Relaxed structures from a DFT study of N on Te's site in free-standing monolayer 2H-MoTe2

They can include metastable forms and reference structures, such as a clean host or a free molecule. Learned potentials proposed many of the starting structures, and made any amorphous part.

A slab (Mo36NTe71, charge +2, net moment 1 μB), relaxed in r2SCAN+rVV10:
108
Lattice="21.2375 0 0 -10.6187 18.3922 0 0 0 20" pbc="T T F"
Te 0.002 2.045 7.969
Te 3.541 2.048 8.368
Te 7.088 2.044 8.416
Te 10.62 2.048 8.434
Te 14.152 2.042 8.417
Te 17.701 2.049 8.367
Te -1.771 5.11 8.37
Te 1.775 5.113 8.373
Te 5.316 5.111 8.398
Te 8.85 5.112 8.431
Te 12.39 5.114 8.43
Te 15.927 5.111 8.395
Te -3.537 8.185 8.416
Te 0.003 8.195 8.378
Te 3.541 8.185 8.414
Te 7.083 8.176 8.432
Te 10.621 8.174 8.437
Te 14.157 8.175 8.431
Te -5.312 11.239 8.431
Te -1.772 11.245 8.424
Te 1.774 11.246 8.427
Te 5.316 11.238 8.429
Te 8.849 11.239 8.431
Te 12.39 11.24 8.43
Te -7.073 14.3 8.41
Te -3.535 14.305 8.427
Te 0.002 14.306 8.427
Te 3.538 14.304 8.428
Te 7.074 14.301 8.409
Te 10.621 14.3 8.398
Te -8.847 17.37 8.37
Te -5.291 17.361 8.387
Te -1.766 17.372 8.424
Te 1.767 17.373 8.423
Te 5.296 17.361 8.382
Te 8.85 17.369 8.371
Mo 0.002 0.218 10.071
Mo -1.577 2.957 10.071
Mo 1.583 2.958 10.072
Mo 3.541 0.006 10.157
Mo 7.068 0.001 10.211
Mo 10.619 -0.001 10.226
Mo 17.696 0.006 10.156
Mo 5.288 3.067 10.187
Mo 8.843 3.071 10.226
Mo 12.398 3.073 10.225
Mo 15.953 3.069 10.186
Mo -0.001 6.137 10.156
Mo 3.541 6.119 10.187
Mo 7.067 6.125 10.223
Mo 10.619 6.127 10.233
Mo 14.177 6.123 10.222
Mo 17.703 6.116 10.186
Mo -1.75 9.186 10.209
Mo 1.757 9.185 10.209
Mo 5.305 9.189 10.225
Mo 8.852 9.198 10.233
Mo 12.391 9.2 10.233
Mo 15.931 9.187 10.225
Mo -7.081 12.273 10.225
Mo -3.542 12.262 10.225
Mo -0.002 12.259 10.224
Mo 3.55 12.259 10.225
Mo 7.083 12.275 10.224
Mo 10.62 12.273 10.221
Mo -8.856 15.343 10.186
Mo -5.319 15.336 10.21
Mo -1.766 15.332 10.224
Mo 1.769 15.335 10.223
Mo 5.321 15.34 10.209
Mo 8.86 15.337 10.185
Mo 3.558 18.387 10.209
N 0.004 2.042 10.827
Te 3.425 2.051 11.92
Te 17.816 2.051 11.918
Te -1.717 5.01 11.914
Te 1.721 5.013 11.912
Te -8.908 17.466 11.914
Te 8.91 17.464 11.911
Te 7.049 2.045 12.005
Te 10.621 2.047 12.021
Te 14.193 2.043 12.002
Te 5.283 5.093 12.006
Te 8.839 5.108 12.027
Te 12.402 5.11 12.026
Te 15.96 5.092 12.006
Te 0.002 8.141 12.005
Te -3.518 8.151 12.003
Te 3.522 8.151 12.006
Te 7.074 8.17 12.024
Te 10.621 8.175 12.031
Te 14.166 8.168 12.024
Te -5.311 11.238 12.021
Te -1.77 11.228 12.016
Te 1.772 11.229 12.014
Te 5.316 11.238 12.023
Te 8.851 11.252 12.024
Te 12.388 11.252 12.025
Te -7.094 14.334 12.008
Te -3.548 14.315 12.014
Te 0.002 14.306 12.022
Te 3.551 14.314 12.012
Te 7.096 14.335 12.008
Te 10.621 14.336 12.002
Te -5.339 17.388 11.999
Te -1.781 17.378 12.019
Te 1.784 17.379 12.018
Te 5.343 17.388 12.001

A slab (Mo36NTe71, charge +1), relaxed in r2SCAN+rVV10:
108
Lattice="21.2375 0 0 -10.6187 18.3922 0 0 0 20" pbc="T T F"
Te -0.001 2.043 7.973
Te 3.54 2.046 8.372
Te 7.086 2.041 8.415
Te 10.619 2.048 8.428
Te 14.151 2.041 8.416
Te 17.696 2.046 8.373
Te -1.773 5.109 8.373
Te 1.772 5.109 8.372
Te 5.314 5.112 8.396
Te 8.85 5.111 8.43
Te 12.387 5.111 8.431
Te 15.923 5.112 8.397
Te -3.542 8.183 8.415
Te -0.001 8.195 8.383
Te 3.541 8.183 8.414
Te 7.081 8.175 8.43
Te 10.619 8.175 8.433
Te 14.156 8.175 8.431
Te -5.314 11.238 8.43
Te -1.772 11.244 8.427
Te 1.771 11.244 8.426
Te 5.313 11.238 8.428
Te 8.85 11.238 8.43
Te 12.388 11.238 8.432
Te -7.073 14.299 8.415
Te -3.538 14.302 8.428
Te 0 14.306 8.425
Te 3.537 14.303 8.427
Te 7.073 14.3 8.415
Te 10.619 14.301 8.398
Te -8.851 17.368 8.374
Te -5.293 17.361 8.384
Te -1.766 17.37 8.426
Te 1.765 17.371 8.427
Te 5.293 17.361 8.385
Te 8.85 17.368 8.374
Mo 0 0.218 10.074
Mo -1.582 2.957 10.073
Mo 1.581 2.957 10.073
Mo 3.54 0.001 10.157
Mo 10.618 0.007 10.223
Mo 14.174 -0.002 10.209
Mo 17.697 0.001 10.157
Mo 5.29 3.07 10.185
Mo 8.842 3.067 10.222
Mo 12.395 3.066 10.222
Mo 15.946 3.07 10.186
Mo 0 6.132 10.155
Mo 3.534 6.114 10.184
Mo 7.066 6.123 10.217
Mo 10.618 6.132 10.228
Mo 14.171 6.124 10.219
Mo 17.703 6.114 10.186
Mo -5.307 9.19 10.223
Mo -1.76 9.184 10.208
Mo 1.76 9.183 10.207
Mo 5.306 9.19 10.221
Mo 8.85 9.196 10.228
Mo 12.387 9.195 10.229
Mo -7.083 12.268 10.224
Mo -3.546 12.258 10.224
Mo 0 12.263 10.222
Mo 3.545 12.259 10.223
Mo 7.083 12.267 10.222
Mo 10.618 12.277 10.219
Mo -5.317 15.342 10.209
Mo -1.769 15.328 10.222
Mo 1.769 15.327 10.222
Mo 5.316 15.342 10.209
Mo 8.861 15.34 10.187
Mo 12.377 15.339 10.187
Mo -3.556 18.39 10.208
N 0 2.045 10.827
Te 17.808 2.05 11.915
Te 3.428 2.05 11.914
Te -1.719 5.012 11.913
Te 1.719 5.012 11.912
Te -8.908 17.463 11.913
Te 8.908 17.463 11.914
Te 7.048 2.043 11.999
Te 10.618 2.048 12.019
Te 14.188 2.043 12.001
Te 5.283 5.095 12
Te 8.839 5.107 12.018
Te 12.397 5.107 12.019
Te 15.954 5.095 12.002
Te -3.524 8.149 12.001
Te 0 8.141 11.998
Te 3.523 8.149 11.999
Te 7.072 8.168 12.018
Te 10.618 8.174 12.027
Te 14.164 8.168 12.02
Te -5.313 11.238 12.02
Te -1.77 11.228 12.011
Te 1.77 11.228 12.01
Te 5.313 11.238 12.018
Te 8.851 11.248 12.019
Te 12.385 11.248 12.019
Te -7.093 14.332 12.003
Te -3.55 14.312 12.01
Te 0 14.305 12.02
Te 3.55 14.311 12.01
Te 7.092 14.331 12.002
Te 10.618 14.335 12.002
Te -5.339 17.388 12
Te -1.78 17.377 12.011
Te 1.779 17.377 12.011
Te 5.338 17.388 12

A slab (Mo36NTe71, charge +1, net moment 2 μB), relaxed in r2SCAN+rVV10:
108
Lattice="21.2375 0 0 -10.6187 18.3922 0 0 0 20" pbc="T T F"
Te 0.002 2.045 7.967
Te 7.081 2.043 8.418
Te 10.62 2.047 8.439
Te 14.154 2.04 8.417
Te 3.537 2.052 8.359
Te 17.705 2.054 8.373
Te -1.774 5.096 8.374
Te 1.775 5.103 8.36
Te 5.319 5.115 8.397
Te 8.85 5.108 8.436
Te 12.385 5.109 8.438
Te 15.922 5.113 8.403
Te -3.542 8.179 8.415
Te 0.001 8.185 8.389
Te 3.54 8.176 8.418
Te 7.078 8.176 8.436
Te 10.619 8.175 8.446
Te 14.156 8.173 8.438
Te -5.312 11.238 8.44
Te -1.771 11.239 8.432
Te 1.77 11.243 8.43
Te 5.313 11.239 8.439
Te 8.847 11.237 8.437
Te 12.386 11.239 8.438
Te -7.077 14.301 8.413
Te -3.541 14.305 8.432
Te 0.001 14.306 8.434
Te 3.539 14.303 8.432
Te 7.073 14.304 8.416
Te 10.619 14.299 8.402
Te -8.863 17.374 8.373
Te -5.3 17.367 8.388
Te -1.767 17.369 8.429
Te 1.767 17.371 8.432
Te 5.304 17.368 8.39
Te 8.862 17.373 8.373
Mo -0.002 0.25 10.073
Mo -1.556 2.94 10.073
Mo 1.578 2.955 10.055
Mo 3.532 0.009 10.154
Mo 7.065 -0.001 10.211
Mo 10.616 0.003 10.23
Mo 14.177 -0.002 10.214
Mo 17.709 0.007 10.159
Mo 5.286 3.077 10.185
Mo 8.839 3.063 10.228
Mo 12.403 3.066 10.23
Mo 15.937 3.073 10.192
Mo 0.003 6.12 10.155
Mo 3.538 6.105 10.185
Mo 7.071 6.126 10.224
Mo 10.616 6.128 10.238
Mo 14.167 6.121 10.227
Mo 17.699 6.118 10.19
Mo -5.305 9.185 10.23
Mo -1.763 9.175 10.212
Mo 1.761 9.184 10.211
Mo 5.302 9.189 10.228
Mo 8.845 9.196 10.238
Mo 12.393 9.199 10.238
Mo -7.087 12.272 10.229
Mo -3.539 12.262 10.23
Mo -0.001 12.259 10.228
Mo 3.54 12.259 10.23
Mo 7.087 12.274 10.229
Mo 10.615 12.275 10.226
Mo -5.325 15.344 10.211
Mo -1.772 15.328 10.228
Mo 1.775 15.33 10.229
Mo 5.318 15.345 10.213
Mo 8.86 15.332 10.191
Mo 12.378 15.335 10.189
N 0.008 2.049 10.894
Te 3.411 2.059 11.918
Te 17.824 2.061 11.921
Te -1.714 4.993 11.918
Te 1.719 4.99 11.918
Te -8.922 17.477 11.917
Te 8.927 17.471 11.921
Te 7.036 2.045 12.003
Te 10.618 2.047 12.023
Te 14.194 2.041 12.012
Te 5.282 5.093 12.004
Te 8.836 5.103 12.028
Te 12.396 5.105 12.029
Te 15.957 5.095 12.008
Te -3.521 8.143 12.011
Te 0.003 8.126 11.997
Te 3.519 8.136 12.003
Te 7.067 8.166 12.027
Te 10.618 8.175 12.033
Te 14.166 8.166 12.029
Te -5.312 11.239 12.022
Te -1.768 11.221 12.017
Te 1.767 11.224 12.018
Te 5.312 11.239 12.023
Te 8.849 11.249 12.029
Te 12.384 11.252 12.028
Te -7.098 14.338 12.01
Te -3.556 14.316 12.016
Te 0 14.306 12.023
Te 3.553 14.313 12.018
Te 7.095 14.338 12.011
Te 10.62 14.338 12.006
Te -5.351 17.398 11.996
Te -1.785 17.377 12.018
Te 1.782 17.378 12.018
Te 5.352 17.396 12

A slab (Mo36NTe71, net moment 1 μB), relaxed in r2SCAN+rVV10:
108
Lattice="21.2375 0 0 -10.6187 18.3922 0 0 0 20" pbc="T T F"
Te 0 2.043 7.969
Te 7.081 2.043 8.418
Te 10.619 2.047 8.434
Te 14.157 2.043 8.418
Te 3.532 2.054 8.368
Te 17.706 2.053 8.368
Te -1.774 5.097 8.367
Te 1.774 5.097 8.368
Te 5.316 5.113 8.398
Te 8.851 5.11 8.437
Te 12.387 5.11 8.437
Te 15.922 5.113 8.398
Te -3.539 8.177 8.418
Te 0 8.184 8.387
Te 3.54 8.177 8.418
Te 7.08 8.176 8.437
Te 10.619 8.175 8.441
Te 14.158 8.176 8.437
Te -5.311 11.239 8.434
Te -1.771 11.242 8.43
Te 1.771 11.242 8.43
Te 5.312 11.239 8.434
Te 8.849 11.24 8.437
Te 12.389 11.24 8.438
Te -7.078 14.305 8.418
Te -3.54 14.304 8.432
Te 0 14.306 8.429
Te 3.54 14.304 8.431
Te 7.078 14.305 8.418
Te 10.619 14.299 8.399
Te -8.861 17.373 8.368
Te -5.302 17.367 8.387
Te -1.768 17.371 8.43
Te 1.768 17.371 8.43
Te 5.302 17.367 8.387
Te 8.862 17.373 8.368
Mo 0 0.233 10.067
Mo -1.567 2.949 10.065
Mo 1.567 2.948 10.065
Mo 3.53 0.007 10.153
Mo 7.06 -0.002 10.21
Mo 10.619 0.005 10.226
Mo 14.178 -0.002 10.209
Mo 17.708 0.006 10.153
Mo 5.29 3.077 10.186
Mo 8.842 3.064 10.226
Mo 12.397 3.063 10.226
Mo 15.949 3.077 10.186
Mo 0 6.12 10.152
Mo 3.539 6.109 10.186
Mo 7.068 6.124 10.222
Mo 10.619 6.132 10.234
Mo 14.171 6.124 10.222
Mo 17.699 6.108 10.186
Mo -5.303 9.192 10.226
Mo -1.758 9.18 10.209
Mo 1.759 9.18 10.209
Mo 5.303 9.192 10.226
Mo 8.849 9.197 10.234
Mo 12.389 9.197 10.234
Mo -7.08 12.271 10.226
Mo -3.544 12.259 10.226
Mo 0 12.262 10.224
Mo 3.544 12.259 10.226
Mo 7.08 12.27 10.226
Mo 10.619 12.276 10.223
Mo -5.319 15.346 10.21
Mo -1.769 15.328 10.224
Mo 1.77 15.328 10.224
Mo 5.32 15.346 10.209
Mo 8.869 15.34 10.186
Mo 12.369 15.34 10.187
N 0 2.043 10.884
Te 3.412 2.058 11.916
Te 17.826 2.057 11.916
Te -1.717 4.992 11.915
Te 1.717 4.993 11.915
Te -8.923 17.474 11.917
Te 8.923 17.474 11.917
Te 7.04 2.044 12
Te 10.619 2.046 12.02
Te 14.199 2.044 12
Te 5.282 5.093 12.003
Te 8.839 5.105 12.021
Te 12.399 5.105 12.021
Te 15.956 5.093 12.003
Te -3.519 8.14 12
Te 0 8.126 11.994
Te 3.52 8.14 12
Te 7.07 8.168 12.021
Te 10.619 8.175 12.031
Te 14.168 8.168 12.021
Te -5.31 11.239 12.021
Te -1.768 11.224 12.011
Te 1.769 11.224 12.01
Te 5.311 11.239 12.021
Te 8.85 11.252 12.021
Te 12.387 11.252 12.021
Te -7.099 14.34 12.001
Te -3.553 14.315 12.01
Te 0 14.306 12.02
Te 3.553 14.315 12.01
Te 7.099 14.34 12.001
Te 10.619 14.339 12.003
Te -5.352 17.396 11.995
Te -1.784 17.378 12.011
Te 1.784 17.378 12.011
Te 5.352 17.396 11.994

A slab (Mo36NTe71, charge +1), relaxed in HSE06:
108
Lattice="21.0747 0 0 -10.5374 18.2512 0 0 0 20" pbc="T T F"
Te 0 2.028 7.989
Te 3.515 2.027 8.373
Te 7.032 2.026 8.415
Te 10.537 2.032 8.425
Te 14.043 2.026 8.416
Te 17.56 2.028 8.373
Te -1.757 5.072 8.373
Te 1.757 5.072 8.374
Te 5.273 5.073 8.392
Te 8.782 5.071 8.429
Te 12.292 5.071 8.429
Te 15.801 5.073 8.393
Te -3.514 8.119 8.415
Te 0 8.135 8.381
Te 3.514 8.12 8.414
Te 7.027 8.112 8.429
Te 10.537 8.112 8.429
Te 14.048 8.112 8.429
Te -5.272 11.152 8.425
Te -1.758 11.158 8.424
Te 1.758 11.158 8.424
Te 5.272 11.152 8.425
Te 8.782 11.152 8.429
Te 12.293 11.152 8.429
Te -7.019 14.19 8.414
Te -3.509 14.192 8.425
Te 0 14.196 8.421
Te 3.51 14.192 8.425
Te 7.019 14.19 8.414
Te 10.537 14.191 8.393
Te -8.779 17.236 8.376
Te -5.249 17.226 8.382
Te -1.751 17.237 8.424
Te 1.751 17.237 8.424
Te 5.249 17.226 8.382
Te 8.779 17.236 8.376
Mo 0 0.215 10.071
Mo -1.574 2.936 10.067
Mo 1.574 2.935 10.067
Mo 10.537 0.008 10.213
Mo 5.247 3.049 10.177
Mo 8.776 3.042 10.213
Mo 12.299 3.042 10.213
Mo 15.828 3.049 10.177
Mo 0 6.091 10.15
Mo 3.508 6.064 10.177
Mo 7.011 6.076 10.209
Mo 10.537 6.087 10.219
Mo 14.064 6.076 10.209
Mo 17.567 6.063 10.177
Mo -5.266 9.121 10.213
Mo -1.745 9.115 10.199
Mo 1.746 9.114 10.199
Mo 5.266 9.121 10.212
Mo 8.783 9.125 10.219
Mo 12.291 9.124 10.219
Mo -7.027 12.172 10.213
Mo -3.519 12.164 10.213
Mo 0 12.17 10.212
Mo 3.519 12.164 10.213
Mo 7.027 12.172 10.213
Mo 10.537 12.184 10.209
Mo -5.274 15.225 10.199
Mo -1.754 15.209 10.212
Mo 1.754 15.209 10.212
Mo 5.274 15.225 10.2
Mo 8.796 15.223 10.178
Mo 12.279 15.222 10.178
Mo -7.018 18.249 10.151
Mo -3.528 18.247 10.199
Mo 3.528 18.247 10.2
Mo 7.018 18.249 10.151
N 0 2.027 10.813
Te 3.408 2.031 11.901
Te 17.667 2.032 11.901
Te -1.707 4.978 11.899
Te 1.707 4.978 11.898
Te -8.834 17.325 11.899
Te 8.834 17.325 11.899
Te 6.994 2.028 11.982
Te 10.537 2.032 12.003
Te 14.081 2.028 11.982
Te 5.243 5.056 11.987
Te 8.772 5.068 12.001
Te 12.302 5.068 12.001
Te 15.831 5.056 11.988
Te -3.497 8.086 11.982
Te 0 8.084 11.985
Te 3.497 8.086 11.982
Te 7.019 8.105 12.001
Te 10.537 8.112 12.011
Te 14.056 8.105 12.001
Te -1.756 11.143 11.993
Te 1.756 11.143 11.993
Te -5.272 11.151 12.003
Te 5.272 11.151 12.003
Te 8.784 11.162 12.001
Te 12.291 11.162 12.001
Te -7.039 14.221 11.983
Te -3.521 14.201 11.993
Te 0 14.196 12.004
Te 3.521 14.201 11.993
Te 7.039 14.221 11.983
Te 10.537 14.224 11.988
Te -1.765 17.243 11.994
Te 1.765 17.243 11.994
Te -5.292 17.251 11.986
Te 5.292 17.251 11.986

A slab (Mo36NTe71, net moment 1 μB), relaxed in HSE06:
108
Lattice="21.0747 0 0 -10.5374 18.2512 0 0 0 20" pbc="T T F"
Te 0 2.029 7.987
Te 3.504 2.036 8.37
Te 7.025 2.028 8.418
Te 10.537 2.031 8.43
Te 14.049 2.028 8.418
Te 17.57 2.036 8.37
Te -1.759 5.061 8.37
Te 1.759 5.06 8.37
Te 5.275 5.074 8.395
Te 8.782 5.07 8.434
Te 12.292 5.07 8.434
Te 15.8 5.074 8.395
Te -3.512 8.113 8.418
Te 0 8.123 8.385
Te 3.512 8.113 8.418
Te 7.025 8.113 8.434
Te 10.537 8.112 8.435
Te 14.049 8.113 8.434
Te -5.271 11.153 8.43
Te -1.757 11.156 8.429
Te 1.757 11.156 8.429
Te 5.27 11.153 8.43
Te 8.78 11.153 8.434
Te 12.294 11.153 8.434
Te -7.023 14.195 8.417
Te -3.512 14.195 8.429
Te 0 14.196 8.426
Te 3.512 14.195 8.429
Te 7.023 14.195 8.417
Te 10.537 14.189 8.396
Te -8.792 17.241 8.372
Te -5.26 17.233 8.386
Te -1.755 17.238 8.429
Te 1.754 17.238 8.429
Te 5.26 17.233 8.386
Te 8.792 17.241 8.372
Mo 3.508 0.004 10.149
Mo 17.567 0.004 10.149
Mo 0 0.233 10.065
Mo -1.559 2.929 10.062
Mo 1.558 2.929 10.063
Mo 0 6.08 10.149
Mo 10.537 0.007 10.216
Mo 8.775 3.039 10.216
Mo 12.299 3.039 10.216
Mo 5.247 3.057 10.179
Mo 15.828 3.056 10.178
Mo 3.514 6.06 10.179
Mo 7.012 6.077 10.212
Mo 10.537 6.086 10.223
Mo 14.062 6.077 10.212
Mo 17.561 6.059 10.178
Mo -5.263 9.123 10.216
Mo -1.744 9.111 10.201
Mo 1.744 9.111 10.201
Mo 5.263 9.123 10.216
Mo 8.783 9.125 10.223
Mo 12.292 9.125 10.223
Mo -7.025 12.175 10.216
Mo -3.518 12.165 10.216
Mo 0 12.17 10.215
Mo 3.518 12.165 10.216
Mo 7.025 12.175 10.216
Mo 10.537 12.183 10.212
Mo -5.277 15.228 10.201
Mo -1.755 15.21 10.215
Mo 1.755 15.209 10.215
Mo 5.277 15.228 10.201
Mo 8.802 15.219 10.179
Mo 12.272 15.219 10.179
Mo -3.532 18.249 10.201
Mo 3.532 18.249 10.201
N 0 2.03 10.878
Te 3.391 2.04 11.905
Te 17.684 2.04 11.904
Te -1.705 4.96 11.904
Te 1.705 4.961 11.904
Te -8.851 17.336 11.904
Te 8.85 17.336 11.904
Te 6.986 2.029 11.983
Te 10.537 2.03 12.005
Te 14.089 2.029 11.983
Te 5.243 5.056 11.989
Te 8.771 5.066 12.003
Te 12.303 5.066 12.003
Te 15.832 5.056 11.989
Te -3.494 8.078 11.983
Te 0 8.069 11.982
Te 3.494 8.079 11.983
Te 7.016 8.106 12.003
Te 10.537 8.112 12.013
Te 14.058 8.106 12.003
Te -1.755 11.14 11.994
Te 1.755 11.14 11.994
Te -5.27 11.153 12.005
Te 5.27 11.153 12.005
Te 8.782 11.164 12.003
Te 12.292 11.164 12.003
Te -7.044 14.228 11.984
Te -3.525 14.204 11.994
Te 0 14.196 12.005
Te 3.524 14.204 11.994
Te 7.044 14.228 11.984
Te 10.537 14.225 11.99
Te -1.769 17.245 11.994
Te 1.769 17.245 11.994
Te -5.307 17.26 11.982
Te 5.306 17.26 11.982

A slab (Mo36NTe71, charge -1), relaxed in r2SCAN+rVV10:
108
Lattice="21.2375 0 0 -10.6187 18.3922 0 0 0 20" pbc="T T F"
Te 0.001 2.045 7.967
Te 7.075 2.046 8.423
Te 10.62 2.046 8.438
Te 14.165 2.046 8.423
Te 3.523 2.063 8.372
Te 17.717 2.063 8.372
Te -1.776 5.086 8.372
Te 1.779 5.086 8.372
Te 5.319 5.115 8.4
Te 8.851 5.108 8.443
Te 12.389 5.108 8.443
Te 15.921 5.115 8.4
Te -3.537 8.17 8.423
Te 0.001 8.172 8.392
Te 3.539 8.17 8.423
Te 7.08 8.177 8.443
Te 10.62 8.175 8.446
Te 14.161 8.177 8.443
Te -5.309 11.24 8.438
Te -1.769 11.238 8.435
Te 1.772 11.238 8.435
Te 5.311 11.24 8.438
Te 8.848 11.241 8.443
Te 12.392 11.241 8.444
Te -7.082 14.31 8.423
Te -3.541 14.307 8.436
Te 0.001 14.306 8.433
Te 3.543 14.307 8.436
Te 7.084 14.31 8.423
Te 10.62 14.296 8.4
Te -8.873 17.377 8.373
Te -5.312 17.373 8.392
Te -1.77 17.373 8.435
Te 1.773 17.373 8.435
Te 5.314 17.374 8.392
Te 8.876 17.377 8.373
Mo 0.001 0.257 10.068
Mo -1.548 2.94 10.067
Mo 1.551 2.94 10.067
Mo 3.523 0.012 10.157
Mo 7.057 0 10.212
Mo 10.62 0.005 10.229
Mo 14.184 0 10.212
Mo 17.717 0.012 10.157
Mo 5.291 3.088 10.19
Mo 8.842 3.059 10.229
Mo 12.398 3.059 10.229
Mo 15.948 3.088 10.19
Mo 0.001 6.111 10.156
Mo 3.55 6.105 10.19
Mo 7.069 6.125 10.226
Mo 10.62 6.132 10.238
Mo 14.171 6.125 10.226
Mo 17.69 6.104 10.19
Mo -5.298 9.194 10.23
Mo -1.756 9.177 10.212
Mo 1.758 9.177 10.212
Mo 5.301 9.194 10.229
Mo 8.85 9.197 10.238
Mo 12.39 9.197 10.238
Mo -7.075 12.273 10.23
Mo -3.541 12.26 10.229
Mo 0.001 12.263 10.227
Mo 3.544 12.26 10.229
Mo 7.078 12.273 10.23
Mo 10.62 12.276 10.226
Mo -5.32 15.349 10.212
Mo -1.768 15.328 10.227
Mo 1.771 15.328 10.227
Mo 5.322 15.35 10.212
Mo 8.879 15.333 10.19
Mo 12.361 15.333 10.19
N 0.001 2.046 10.94
Te 3.4 2.066 11.923
Te 17.839 2.066 11.923
Te -1.717 4.978 11.923
Te 1.72 4.978 11.923
Te -8.936 17.482 11.923
Te 8.939 17.482 11.923
Te 7.033 2.046 12.002
Te 10.62 2.044 12.023
Te 14.207 2.046 12.003
Te 5.284 5.095 12.009
Te 8.839 5.103 12.023
Te 12.401 5.103 12.023
Te 15.956 5.095 12.009
Te -3.516 8.134 12.002
Te 0.001 8.114 11.994
Te 3.519 8.134 12.002
Te 7.069 8.169 12.023
Te 10.62 8.175 12.033
Te 14.171 8.169 12.023
Te -5.307 11.241 12.023
Te -1.766 11.222 12.011
Te 1.769 11.222 12.011
Te 5.31 11.241 12.023
Te 8.85 11.254 12.023
Te 12.39 11.254 12.023
Te -7.103 14.346 12.003
Te -3.554 14.317 12.011
Te 0.001 14.306 12.021
Te 3.556 14.317 12.011
Te 7.105 14.346 12.003
Te 10.62 14.336 12.01
Te -5.361 17.402 11.994
Te -1.786 17.379 12.011
Te 1.788 17.379 12.011
Te 5.364 17.402 11.995

A slab (Mo36NTe71, charge -1), relaxed in HSE06:
108
Lattice="21.0747 0 0 -10.5374 18.2512 0 0 0 20" pbc="T T F"
Te -0.001 2.029 7.982
Te 3.494 2.044 8.376
Te 7.019 2.029 8.424
Te 10.537 2.029 8.437
Te 14.056 2.029 8.425
Te 17.581 2.044 8.376
Te -1.762 5.046 8.375
Te 1.762 5.046 8.375
Te 5.279 5.075 8.399
Te 8.783 5.067 8.442
Te 12.292 5.067 8.442
Te 15.796 5.075 8.399
Te -3.511 8.105 8.424
Te 0 8.11 8.391
Te 3.511 8.105 8.424
Te 7.024 8.113 8.443
Te 10.537 8.111 8.444
Te 14.05 8.113 8.442
Te -5.27 11.152 8.436
Te -1.757 11.151 8.435
Te 1.757 11.151 8.436
Te 5.27 11.152 8.437
Te 8.778 11.152 8.443
Te 12.296 11.152 8.443
Te -7.03 14.199 8.424
Te -3.515 14.196 8.436
Te 0 14.195 8.432
Te 3.515 14.196 8.436
Te 7.03 14.199 8.425
Te 10.537 14.182 8.399
Te -8.807 17.244 8.378
Te -5.271 17.238 8.392
Te -1.758 17.238 8.436
Te 1.758 17.238 8.436
Te 5.271 17.238 8.393
Te 8.807 17.244 8.379
Mo 0 0.257 10.068
Mo -1.539 2.917 10.065
Mo 1.538 2.917 10.065
Mo 3.5 0.007 10.153
Mo 10.537 0.005 10.221
Mo 17.575 0.007 10.154
Mo 8.775 3.035 10.222
Mo 12.3 3.035 10.222
Mo 5.25 3.068 10.184
Mo 15.825 3.068 10.184
Mo 0 6.069 10.152
Mo 3.526 6.054 10.184
Mo 7.014 6.077 10.218
Mo 10.537 6.084 10.23
Mo 14.061 6.077 10.218
Mo 17.549 6.054 10.183
Mo -5.26 9.122 10.221
Mo -1.742 9.105 10.205
Mo 1.742 9.105 10.205
Mo 5.26 9.123 10.222
Mo 8.782 9.124 10.23
Mo 12.293 9.124 10.23
Mo -7.022 12.176 10.221
Mo -3.517 12.164 10.221
Mo 0 12.169 10.219
Mo 3.517 12.164 10.221
Mo 7.022 12.176 10.222
Mo 10.537 12.178 10.218
Mo -5.28 15.231 10.205
Mo -1.755 15.208 10.219
Mo 1.755 15.208 10.219
Mo 5.28 15.231 10.206
Mo 8.814 15.209 10.185
Mo 12.261 15.209 10.184
Mo -3.537 18.248 10.205
Mo 3.537 18.248 10.206
N 0 2.029 10.937
Te 3.377 2.049 11.91
Te 17.697 2.049 11.911
Te -1.707 4.943 11.91
Te 1.707 4.943 11.91
Te -8.867 17.342 11.911
Te 8.867 17.342 11.911
Te 6.978 2.03 11.987
Te 10.537 2.027 12.009
Te 14.097 2.03 11.987
Te 5.246 5.056 11.997
Te 8.771 5.063 12.007
Te 12.304 5.063 12.007
Te 15.829 5.056 11.997
Te -3.491 8.069 11.986
Te 0 8.054 11.983
Te 3.491 8.069 11.987
Te 7.014 8.105 12.007
Te 10.537 8.111 12.018
Te 14.06 8.105 12.007
Te -1.755 11.135 11.996
Te 1.754 11.135 11.996
Te -5.268 11.153 12.009
Te 5.269 11.153 12.009
Te 8.781 11.164 12.007
Te 12.294 11.164 12.007
Te -7.05 14.233 11.987
Te -3.528 14.205 11.995
Te 0 14.195 12.008
Te 3.527 14.205 11.996
Te 7.051 14.233 11.988
Te 10.538 14.22 11.998
Te -1.773 17.244 11.996
Te 1.773 17.244 11.996
Te -5.318 17.265 11.983
Te 5.318 17.265 11.984
